Relaxed structures from a DFT study of CoI2 adsorbed on Si-terminated CoSi2(111)

They can include metastable forms and reference structures, such as a clean host or a free molecule. Learned potentials proposed many of the starting structures, and made any amorphous part.

A slab (Co37I2Si72), relaxed in rev-vdW-DF2 with the first 54 atoms held:
111
Lattice="11.3475 0 0 -5.6737 9.8272 0 0 0 27.5" pbc="T T F"
Si 0 2.184 6
Si 3.783 2.184 6
Si 7.565 2.184 6
Si -1.891 5.46 6
Si 1.891 5.46 6
Si 5.674 5.46 6
Si -3.782 8.735 6
Si 0 8.735 6
Si 3.783 8.735 6
Co 1.891 1.092 6.772
Co 5.674 1.092 6.772
Co 9.456 1.092 6.772
Co 0 4.368 6.772
Co 3.783 4.368 6.772
Co 7.565 4.368 6.772
Co -1.891 7.643 6.772
Co 1.891 7.643 6.772
Co 5.674 7.643 6.772
Si 0 0 7.544
Si 3.783 0 7.544
Si 7.565 0 7.544
Si -1.891 3.276 7.544
Si 1.891 3.276 7.544
Si 5.674 3.276 7.544
Si -3.783 6.552 7.544
Si 0 6.552 7.544
Si 3.783 6.552 7.544
Si 1.891 1.092 9.088
Si 5.674 1.092 9.088
Si 9.456 1.092 9.088
Si 0 4.368 9.088
Si 3.783 4.368 9.088
Si 7.565 4.368 9.088
Si -1.891 7.643 9.088
Si 1.891 7.643 9.088
Si 5.674 7.643 9.088
Co 0 0 9.861
Co 3.783 0 9.861
Co 7.565 0 9.861
Co -1.891 3.276 9.861
Co 1.891 3.276 9.861
Co 5.674 3.276 9.861
Co -3.783 6.552 9.861
Co 0 6.552 9.861
Co 3.783 6.552 9.861
Si 0 2.184 10.633
Si 3.783 2.184 10.633
Si 7.565 2.184 10.633
Si -1.891 5.46 10.633
Si 1.891 5.46 10.633
Si 5.674 5.46 10.633
Si -3.782 8.735 10.633
Si 0 8.735 10.633
Si 3.783 8.735 10.633
Si -1.857 3.253 12.199
Si 1.919 3.251 12.193
Si 5.695 3.251 12.199
Si -3.755 6.546 12.181
Si 0.023 6.533 12.187
Si 3.815 6.534 12.187
Si -5.65 9.818 12.183
Si -1.862 9.814 12.183
Si 1.92 9.814 12.19
Co 7.591 2.167 12.945
Co -1.873 5.444 12.936
Co 1.916 5.443 12.92
Co 5.705 5.443 12.937
Co -3.76 8.742 12.937
Co 0.022 8.723 12.929
Co 3.811 8.724 12.932
Co 0.032 2.159 12.969
Co 3.798 2.157 12.967
Si 5.694 1.076 13.725
Si 9.476 1.076 13.73
Si 0.019 4.357 13.704
Si 3.803 4.355 13.702
Si 7.586 4.359 13.724
Si -1.867 7.627 13.704
Si 1.911 7.633 13.692
Si 5.69 7.625 13.705
Si 1.911 1.091 13.774
Si 1.913 5.472 15.219
Si -3.762 8.728 15.169
Si 0.023 8.706 15.231
Si 3.805 8.706 15.234
Si 0.038 2.157 15.29
Si 3.787 2.155 15.29
Si 7.589 2.165 15.258
Si -1.869 5.446 15.255
Si 5.693 5.443 15.255
Co 5.695 1.078 16.042
Co 9.479 1.078 16.049
Co 0.021 4.353 16.002
Co 3.801 4.353 16
Co 7.586 4.354 16.039
Co -1.9 7.622 16.006
Co 1.912 7.638 15.996
Co 5.725 7.617 16.008
Co 1.912 1.049 16.151
Si -1.877 3.272 16.695
Si 5.693 3.271 16.686
Si 1.91 3.356 16.665
Si 0.019 6.543 16.672
Si 3.796 6.54 16.672
Si 1.907 9.808 16.696
Si 7.583 6.483 16.828
Si -1.749 9.757 16.769
Si 5.569 9.752 16.769
Co -3.763 8.778 17.472
I 1.905 1.299 18.833
I -3.757 7.113 19.453

A slab (Co37I2Si72), relaxed in rev-vdW-DF2 with the first 54 atoms held:
111
Lattice="11.3475 0 0 -5.6737 9.8272 0 0 0 27.5" pbc="T T F"
Si 0 2.184 6
Si 3.783 2.184 6
Si 7.565 2.184 6
Si -1.891 5.46 6
Si 1.891 5.46 6
Si 5.674 5.46 6
Si -3.782 8.735 6
Si 0 8.735 6
Si 3.783 8.735 6
Co 1.891 1.092 6.772
Co 5.674 1.092 6.772
Co 9.456 1.092 6.772
Co 0 4.368 6.772
Co 3.783 4.368 6.772
Co 7.565 4.368 6.772
Co -1.891 7.643 6.772
Co 1.891 7.643 6.772
Co 5.674 7.643 6.772
Si 0 0 7.544
Si 3.783 0 7.544
Si 7.565 0 7.544
Si -1.891 3.276 7.544
Si 1.891 3.276 7.544
Si 5.674 3.276 7.544
Si -3.783 6.552 7.544
Si 0 6.552 7.544
Si 3.783 6.552 7.544
Si 1.891 1.092 9.088
Si 5.674 1.092 9.088
Si 9.456 1.092 9.088
Si 0 4.368 9.088
Si 3.783 4.368 9.088
Si 7.565 4.368 9.088
Si -1.891 7.643 9.088
Si 1.891 7.643 9.088
Si 5.674 7.643 9.088
Co 0 0 9.861
Co 3.783 0 9.861
Co 7.565 0 9.861
Co -1.891 3.276 9.861
Co 1.891 3.276 9.861
Co 5.674 3.276 9.861
Co -3.783 6.552 9.861
Co 0 6.552 9.861
Co 3.783 6.552 9.861
Si 0 2.184 10.633
Si 3.783 2.184 10.633
Si 7.565 2.184 10.633
Si -1.891 5.46 10.633
Si 1.891 5.46 10.633
Si 5.674 5.46 10.633
Si -3.782 8.735 10.633
Si 0 8.735 10.633
Si 3.783 8.735 10.633
Si -1.858 3.264 12.186
Si 1.912 3.27 12.184
Si 5.694 3.264 12.179
Si -3.751 6.538 12.193
Si 0.02 6.54 12.182
Si 3.797 6.537 12.184
Si -5.654 9.816 12.196
Si -1.864 9.807 12.193
Si 1.918 9.804 12.186
Co 3.797 2.173 12.927
Co 7.587 2.171 12.908
Co 5.69 5.452 12.927
Co -3.762 8.723 12.941
Co 0.03 2.181 12.956
Co -1.856 5.446 12.958
Co 1.897 5.455 12.959
Co 0.029 8.712 12.957
Co 3.801 8.712 12.955
Si 1.912 1.082 13.729
Si 5.69 1.084 13.692
Si 9.473 1.083 13.7
Si 3.809 4.352 13.711
Si 7.58 4.358 13.692
Si -1.874 7.634 13.728
Si 5.693 7.63 13.728
Si 0.005 4.348 13.758
Si 1.911 7.649 13.756
Si 3.811 2.173 15.227
Si 7.559 2.188 15.188
Si 1.917 5.444 15.175
Si 5.696 5.441 15.227
Si -3.768 8.727 15.249
Si 0.023 2.181 15.27
Si -1.878 5.434 15.266
Si 0.03 8.736 15.266
Si 3.796 8.718 15.27
Co 5.684 1.087 16.001
Co 9.475 1.082 15.998
Co 3.791 4.362 16.029
Co 7.573 4.362 16
Co -1.887 7.642 16.047
Co 1.909 1.077 16.051
Co 0.024 4.343 16.119
Co 1.925 7.632 16.116
Co 5.696 7.636 16.05
Si 7.578 0.093 16.649
Si 9.381 3.219 16.647
Si 3.798 0.005 16.698
Si 5.691 3.265 16.684
Si 7.569 6.537 16.697
Si -0.068 6.59 16.681
Si -5.664 9.822 16.694
Si 2.006 3.193 16.759
Si 3.913 6.492 16.758
Co 1.827 5.498 17.448
I 0.096 4.151 18.893
I 2.113 7.686 18.883

A slab (Co37I2Si72), relaxed in rev-vdW-DF2 with the first 54 atoms held:
111
Lattice="11.3475 0 0 -5.6737 9.8272 0 0 0 27.5" pbc="T T F"
Si 0 2.184 6
Si 3.783 2.184 6
Si 7.565 2.184 6
Si -1.891 5.46 6
Si 1.891 5.46 6
Si 5.674 5.46 6
Si -3.782 8.735 6
Si 0 8.735 6
Si 3.783 8.735 6
Co 1.891 1.092 6.772
Co 5.674 1.092 6.772
Co 9.456 1.092 6.772
Co 0 4.368 6.772
Co 3.783 4.368 6.772
Co 7.565 4.368 6.772
Co -1.891 7.643 6.772
Co 1.891 7.643 6.772
Co 5.674 7.643 6.772
Si 0 0 7.544
Si 3.783 0 7.544
Si 7.565 0 7.544
Si -1.891 3.276 7.544
Si 1.891 3.276 7.544
Si 5.674 3.276 7.544
Si -3.783 6.552 7.544
Si 0 6.552 7.544
Si 3.783 6.552 7.544
Si 1.891 1.092 9.088
Si 5.674 1.092 9.088
Si 9.456 1.092 9.088
Si 0 4.368 9.088
Si 3.783 4.368 9.088
Si 7.565 4.368 9.088
Si -1.891 7.643 9.088
Si 1.891 7.643 9.088
Si 5.674 7.643 9.088
Co 0 0 9.861
Co 3.783 0 9.861
Co 7.565 0 9.861
Co -1.891 3.276 9.861
Co 1.891 3.276 9.861
Co 5.674 3.276 9.861
Co -3.783 6.552 9.861
Co 0 6.552 9.861
Co 3.783 6.552 9.861
Si 0 2.184 10.633
Si 3.783 2.184 10.633
Si 7.565 2.184 10.633
Si -1.891 5.46 10.633
Si 1.891 5.46 10.633
Si 5.674 5.46 10.633
Si -3.782 8.735 10.633
Si 0 8.735 10.633
Si 3.783 8.735 10.633
Si -1.873 3.255 12.181
Si 1.928 3.257 12.199
Si 5.693 3.259 12.183
Si -3.751 6.532 12.187
Si 0.032 6.546 12.199
Si 3.808 6.533 12.19
Si -5.646 9.816 12.187
Si -1.857 9.815 12.193
Si 1.917 9.808 12.184
Co 0.022 2.176 12.936
Co 7.57 2.161 12.937
Co -1.861 5.44 12.937
Co 1.918 5.445 12.945
Co 5.697 5.441 12.932
Co -3.756 8.721 12.92
Co 3.804 8.722 12.928
Co 3.82 2.168 12.969
Co 0.03 8.735 12.967
Si 1.91 1.081 13.704
Si 9.482 1.079 13.703
Si 0.018 4.354 13.724
Si 3.806 4.358 13.73
Si 7.588 4.362 13.705
Si -1.87 7.632 13.702
Si 1.915 7.633 13.726
Si 5.692 7.632 13.692
Si 5.685 1.075 13.774
Si 7.581 2.17 15.169
Si 5.71 5.455 15.234
Si -3.783 8.71 15.219
Si 3.819 8.73 15.231
Si 0.023 2.171 15.255
Si 3.825 2.164 15.29
Si 1.919 5.448 15.258
Si -1.868 5.451 15.255
Si 0.026 8.746 15.29
Co 1.914 1.081 16.003
Co 9.47 1.11 16.005
Co 7.613 4.337 16.008
Co 0.021 4.356 16.04
Co 3.805 4.355 16.049
Co -1.869 7.634 16.001
Co 1.914 7.631 16.042
Co 5.688 7.627 15.997
Co 5.72 1.095 16.151
Si 1.901 3.265 16.695
Si -3.766 6.545 16.672
Si 0.013 6.537 16.686
Si 3.807 6.547 16.696
Si -5.657 9.814 16.671
Si -1.952 9.771 16.665
Si -1.824 3.294 16.829
Si 5.686 3.403 16.768
Si 2.022 9.739 16.767
Co 7.537 2.145 17.472
I 5.503 0.978 18.834
I 8.984 2.968 19.454

A slab (Co37I2Si72), relaxed in rev-vdW-DF2 with the first 54 atoms held:
111
Lattice="11.3475 0 0 -5.6737 9.8272 0 0 0 27.5" pbc="T T F"
Si 0 2.184 6
Si 3.783 2.184 6
Si 7.565 2.184 6
Si -1.891 5.46 6
Si 1.891 5.46 6
Si 5.674 5.46 6
Si -3.782 8.735 6
Si 0 8.735 6
Si 3.783 8.735 6
Co 1.891 1.092 6.772
Co 5.674 1.092 6.772
Co 9.456 1.092 6.772
Co 0 4.368 6.772
Co 3.783 4.368 6.772
Co 7.565 4.368 6.772
Co -1.891 7.643 6.772
Co 1.891 7.643 6.772
Co 5.674 7.643 6.772
Si 0 0 7.544
Si 3.783 0 7.544
Si 7.565 0 7.544
Si -1.891 3.276 7.544
Si 1.891 3.276 7.544
Si 5.674 3.276 7.544
Si -3.783 6.552 7.544
Si 0 6.552 7.544
Si 3.783 6.552 7.544
Si 1.891 1.092 9.088
Si 5.674 1.092 9.088
Si 9.456 1.092 9.088
Si 0 4.368 9.088
Si 3.783 4.368 9.088
Si 7.565 4.368 9.088
Si -1.891 7.643 9.088
Si 1.891 7.643 9.088
Si 5.674 7.643 9.088
Co 0 0 9.861
Co 3.783 0 9.861
Co 7.565 0 9.861
Co -1.891 3.276 9.861
Co 1.891 3.276 9.861
Co 5.674 3.276 9.861
Co -3.783 6.552 9.861
Co 0 6.552 9.861
Co 3.783 6.552 9.861
Si 0 2.184 10.633
Si 3.783 2.184 10.633
Si 7.565 2.184 10.633
Si -1.891 5.46 10.633
Si 1.891 5.46 10.633
Si 5.674 5.46 10.633
Si -3.782 8.735 10.633
Si 0 8.735 10.633
Si 3.783 8.735 10.633
Si -1.861 3.253 12.193
Si 1.92 3.259 12.197
Si 5.703 3.258 12.194
Si -3.753 6.534 12.19
Si 0.034 6.537 12.193
Si 3.814 6.536 12.179
Si -5.644 9.807 12.179
Si -1.861 9.811 12.194
Si 1.918 9.811 12.181
Co 3.81 2.168 12.943
Co 7.588 2.162 12.949
Co -1.863 5.443 12.929
Co 5.7 5.446 12.938
Co -3.757 8.719 12.937
Co 0.03 8.726 12.949
Co 3.806 8.722 12.931
Co 0.026 2.161 12.951
Co 1.924 5.448 12.95
Si 1.91 1.073 13.712
Si 5.695 1.079 13.726
Si 9.476 1.085 13.714
Si 0.023 4.354 13.701
Si 3.808 4.361 13.712
Si 7.588 4.353 13.702
Si -1.867 7.63 13.702
Si 1.907 7.629 13.713
Si 5.7 7.628 13.714
Si -1.866 5.445 15.245
Si -3.758 8.706 15.25
Si 3.81 8.719 15.173
Si 0.011 2.155 15.275
Si 3.809 2.167 15.251
Si 7.594 2.162 15.265
Si 1.921 5.463 15.274
Si 5.71 5.452 15.251
Si 0.034 8.72 15.265
Co 9.476 1.04 16.017
Co 1.916 1.071 16.016
Co 5.693 1.081 16.048
Co 0.034 4.348 15.999
Co 3.813 4.356 16.015
Co 7.587 4.353 16.003
Co -1.867 7.631 16.002
Co 5.681 7.639 16.026
Co 1.946 7.651 16.015
Si -1.871 3.277 16.651
Si 1.917 3.26 16.674
Si 5.693 3.272 16.685
Si -3.766 6.542 16.693
Si 0.011 6.534 16.652
Si -1.879 9.811 16.686
Si 7.523 0.022 16.804
Si 3.826 6.488 16.79
Si -5.596 9.82 16.791
Co 3.756 8.751 17.504
I 10.678 0.424 19.309
I 3.121 6.908 19.315
